Relaxed structures: Fm-3m CaO(100) on Fm-3m LiF(100)

5 cells of CaO(100) on 8 of LiF(100), with [031] along [001]; the film is strained by +4.7% and +4.7% in the plane and −2.0% along its normal. The learned potential PET-MAD placed the film on the substrate, for up to three pairs of terminations. DFT then relaxed up to 6 Å on each side of the interface, with the rest of the substrate held and the rest of the film rigid, and the same atoms of each slab alone.

The interface (40 Ca, 72 F, 72 Li and 40 O atoms), relaxed in r2SCAN+rVV10:
224
Lattice="5.6093 5.6093 0 -5.6093 5.6093 0 0 0 48" pbc="T T F"
F -1.398 1.402 6.587
F -4.202 4.207 6.587
F -1.398 4.207 6.587
F 1.407 4.207 6.587
F -4.202 7.011 6.587
F -1.398 7.011 6.587
F 1.407 7.011 6.587
F -1.398 9.816 6.587
Li -2.803 2.803 6.669
Li 0.002 2.803 6.669
Li -5.608 5.607 6.669
Li -2.803 5.607 6.669
Li 0.002 5.607 6.669
Li 2.806 5.607 6.669
Li -2.803 8.412 6.669
Li 0.002 8.412 6.669
Li -1.398 1.404 8.603
F -2.802 2.804 8.614
F 0.003 2.804 8.614
Li -4.203 4.209 8.603
Li -1.398 4.209 8.603
Li 1.407 4.209 8.603
F -5.607 5.609 8.614
F -2.802 5.609 8.614
F 0.003 5.609 8.614
F 2.807 5.609 8.614
Li -4.203 7.013 8.603
Li -1.398 7.013 8.603
Li 1.407 7.013 8.603
F -2.802 8.413 8.614
F 0.003 8.413 8.614
Li -1.398 9.818 8.603
Li 0 0 10.603
F -1.402 1.402 10.603
F 1.402 1.402 10.603
Li -2.805 2.805 10.603
Li 0 2.805 10.603
Li 2.805 2.805 10.603
F -4.207 4.207 10.603
F -1.402 4.207 10.603
F 1.402 4.207 10.603
F 4.207 4.207 10.603
Li -2.805 5.609 10.603
Li 0 5.609 10.603
Li 2.805 5.609 10.603
F -1.402 7.012 10.603
F 1.402 7.012 10.603
Li 0 8.414 10.603
F 0 0 12.586
Li -1.402 1.402 12.586
Li 1.402 1.402 12.586
F -2.805 2.805 12.586
F 0 2.805 12.586
F 2.805 2.805 12.586
Li -4.207 4.207 12.586
Li -1.402 4.207 12.586
Li 1.402 4.207 12.586
Li 4.207 4.207 12.586
F -2.805 5.609 12.586
F 0 5.609 12.586
F 2.805 5.609 12.586
Li -1.402 7.012 12.586
Li 1.402 7.012 12.586
F 0 8.414 12.586
Li 0 0 14.569
F -1.402 1.402 14.569
F 1.402 1.402 14.569
Li -2.805 2.805 14.569
Li 0 2.805 14.569
Li 2.805 2.805 14.569
F -4.207 4.207 14.569
F -1.402 4.207 14.569
F 1.402 4.207 14.569
F 4.207 4.207 14.569
Li -2.805 5.609 14.569
Li 0 5.609 14.569
Li 2.805 5.609 14.569
F -1.402 7.012 14.569
F 1.402 7.012 14.569
Li 0 8.414 14.569
F 0 0 16.552
Li -1.402 1.402 16.552
Li 1.402 1.402 16.552
F -2.805 2.805 16.552
F 0 2.805 16.552
F 2.805 2.805 16.552
Li -4.207 4.207 16.552
Li -1.402 4.207 16.552
Li 1.402 4.207 16.552
Li 4.207 4.207 16.552
F -2.805 5.609 16.552
F 0 5.609 16.552
F 2.805 5.609 16.552
Li -1.402 7.012 16.552
Li 1.402 7.012 16.552
F 0 8.414 16.552
F 1.401 1.401 18.506
Li -0.024 2.817 18.523
Li 2.815 2.829 18.521
F -1.402 4.209 18.543
F 1.387 4.223 18.547
F 4.207 4.209 18.542
Li -2.787 5.599 18.523
F -1.389 7.024 18.549
F 4.193 7.002 18.546
F 1.41 9.805 18.549
Li -0.014 11.198 18.524
Li 0.002 5.632 18.558
Li 2.78 5.619 18.561
F 1.397 7.014 18.557
Li 0.018 8.412 18.559
Li 2.795 8.393 18.564
Li 1.401 1.402 20.383
F -0.031 2.809 20.473
F 2.806 2.838 20.463
Li 1.354 4.293 20.541
F -2.778 5.599 20.473
Li 4.117 6.965 20.541
Li -1.326 7.067 20.542
Li 1.447 9.736 20.544
F -0.012 11.194 20.484
Li -1.409 4.197 20.572
Li 4.196 4.218 20.576
F -0.022 5.646 20.627
F 2.768 5.6 20.589
F 0.028 8.439 20.617
F 2.818 8.386 20.596
Li 1.406 7.019 20.772
F -4.196 7.012 22.247
Li 0.031 2.689 22.297
Li 2.697 2.789 22.281
Li -5.496 5.649 22.312
Li -2.818 5.713 22.297
F -1.395 4.203 22.627
F 4.167 4.208 22.63
F -1.221 1.292 22.706
F 1.273 4.032 22.668
F -4.096 4.387 22.694
F -1.575 7.137 22.652
F 1.38 7.004 22.867
Li -0.319 5.775 22.953
Li 0.118 8.762 23.028
Li -2.459 2.658 23.098
Li 2.607 5.261 23.096
O -2.128 2.609 25.083
Ca 0.245 3.708 25.063
Ca -3.209 4.78 25.073
O 2.517 4.912 25.081
O -0.8 5.871 25.089
Ca 4.688 5.973 25.073
Ca -1.999 8.108 25.065
O 0.17 9.176 25.082
O 1.334 1.428 25.15
Ca 1.332 7.041 25.185
Ca 1.333 1.44 27.403
Ca -2.035 2.573 27.399
O 0.219 3.686 27.377
O -3.161 4.791 27.382
Ca 2.474 4.801 27.395
Ca -0.908 5.903 27.4
O 4.695 5.931 27.381
O 1.338 7.044 27.448
O -2.023 8.162 27.378
Ca 0.195 9.286 27.4
O 1.334 1.436 29.741
O -2.032 2.558 29.741
Ca 0.212 3.68 29.741
Ca -3.154 4.802 29.741
O 2.456 4.802 29.741
O -0.91 5.924 29.741
Ca 4.699 5.924 29.741
Ca 1.334 7.046 29.741
Ca -2.032 8.168 29.741
O 0.212 9.289 29.741
Ca 1.334 1.436 32.09
Ca -2.032 2.558 32.09
O 0.212 3.68 32.09
O -3.154 4.802 32.09
Ca 2.456 4.802 32.09
Ca -0.91 5.924 32.09
O 4.699 5.924 32.09
O 1.334 7.046 32.09
O -2.032 8.168 32.09
Ca 0.212 9.289 32.09
O 1.334 1.436 34.44
O -2.032 2.558 34.44
Ca 0.212 3.68 34.44
Ca -3.154 4.802 34.44
O 2.456 4.802 34.44
O -0.91 5.924 34.44
Ca 4.699 5.924 34.44
Ca 1.334 7.046 34.44
Ca -2.032 8.168 34.44
O 0.212 9.289 34.44
Ca 1.334 1.436 36.789
Ca -2.032 2.558 36.789
O 0.212 3.68 36.789
O -3.154 4.802 36.789
Ca 2.456 4.802 36.789
Ca -0.91 5.924 36.789
O 4.699 5.924 36.789
O 1.334 7.046 36.789
O -2.032 8.168 36.789
Ca 0.212 9.289 36.789
O 1.329 1.436 39.133
O -2.037 2.558 39.133
Ca 0.214 3.683 39.138
Ca -3.152 4.804 39.138
O 2.451 4.801 39.133
O -0.915 5.923 39.133
Ca 4.701 5.926 39.138
Ca 1.335 7.048 39.138
Ca -2.03 8.17 39.138
O 0.207 9.289 39.133
Ca 1.332 1.437 41.439
Ca -2.034 2.559 41.439
O 0.21 3.677 41.421
O -3.155 4.798 41.421
Ca 2.454 4.803 41.439
Ca -0.912 5.925 41.439
O 4.698 5.92 41.421
O 1.332 7.042 41.421
O -2.034 8.164 41.421
Ca 0.21 9.29 41.439

The strained slab of Fm-3m CaO(100) alone (40 Ca and 40 O atoms), relaxed in r2SCAN+rVV10:
80
Lattice="5.6093 5.6093 0 -5.6093 5.6093 0 0 0 30.24" pbc="T T F"
O 1.319 1.448 6.968
O -2.047 2.57 6.968
Ca 0.196 3.693 6.955
Ca -3.169 4.815 6.955
O 2.441 4.814 6.968
O -0.925 5.936 6.968
Ca 4.684 5.937 6.955
Ca 1.318 7.059 6.955
Ca -2.047 8.181 6.955
O 0.197 9.301 6.968
O 0.197 3.693 9.245
O -3.169 4.815 9.245
O 4.684 5.937 9.245
O 1.319 7.059 9.245
O -2.047 8.18 9.245
Ca 1.319 1.449 9.255
Ca -2.047 2.571 9.255
Ca 2.441 4.815 9.255
Ca -0.925 5.936 9.255
Ca 0.197 9.302 9.255
O 1.319 1.449 11.597
O -2.046 2.571 11.597
Ca 0.197 3.693 11.597
Ca -3.168 4.815 11.597
O 2.441 4.815 11.597
O -0.925 5.937 11.597
Ca 4.685 5.937 11.597
Ca 1.319 7.059 11.597
Ca -2.046 8.18 11.597
O 0.197 9.302 11.597
Ca 1.319 1.449 13.946
Ca -2.046 2.571 13.946
O 0.197 3.693 13.946
O -3.168 4.815 13.946
Ca 2.441 4.815 13.946
Ca -0.925 5.937 13.946
O 4.685 5.937 13.946
O 1.319 7.059 13.946
O -2.046 8.18 13.946
Ca 0.197 9.302 13.946
O 1.319 1.449 16.296
O -2.046 2.571 16.296
Ca 0.197 3.693 16.296
Ca -3.168 4.815 16.296
O 2.441 4.815 16.296
O -0.925 5.937 16.296
Ca 4.685 5.937 16.296
Ca 1.319 7.059 16.296
Ca -2.046 8.18 16.296
O 0.197 9.302 16.296
Ca 1.319 1.449 18.645
Ca -2.046 2.571 18.645
O 0.197 3.693 18.645
O -3.168 4.815 18.645
Ca 2.441 4.815 18.645
Ca -0.925 5.937 18.645
O 4.685 5.937 18.645
O 1.319 7.059 18.645
O -2.046 8.18 18.645
Ca 0.197 9.302 18.645
O 1.315 1.448 20.989
O -2.051 2.57 20.989
Ca 0.199 3.695 20.994
Ca -3.167 4.817 20.994
O 2.436 4.814 20.989
O -0.929 5.936 20.989
Ca 4.687 5.939 20.994
Ca 1.321 7.061 20.994
Ca -2.045 8.183 20.994
O 0.193 9.302 20.989
Ca 1.317 1.45 23.294
Ca -2.048 2.572 23.294
O 0.196 3.689 23.277
O -3.17 4.811 23.277
Ca 2.439 4.816 23.294
Ca -0.926 5.938 23.294
O 4.683 5.933 23.277
O 1.317 7.055 23.277
O -2.048 8.177 23.277
Ca 0.196 9.303 23.294
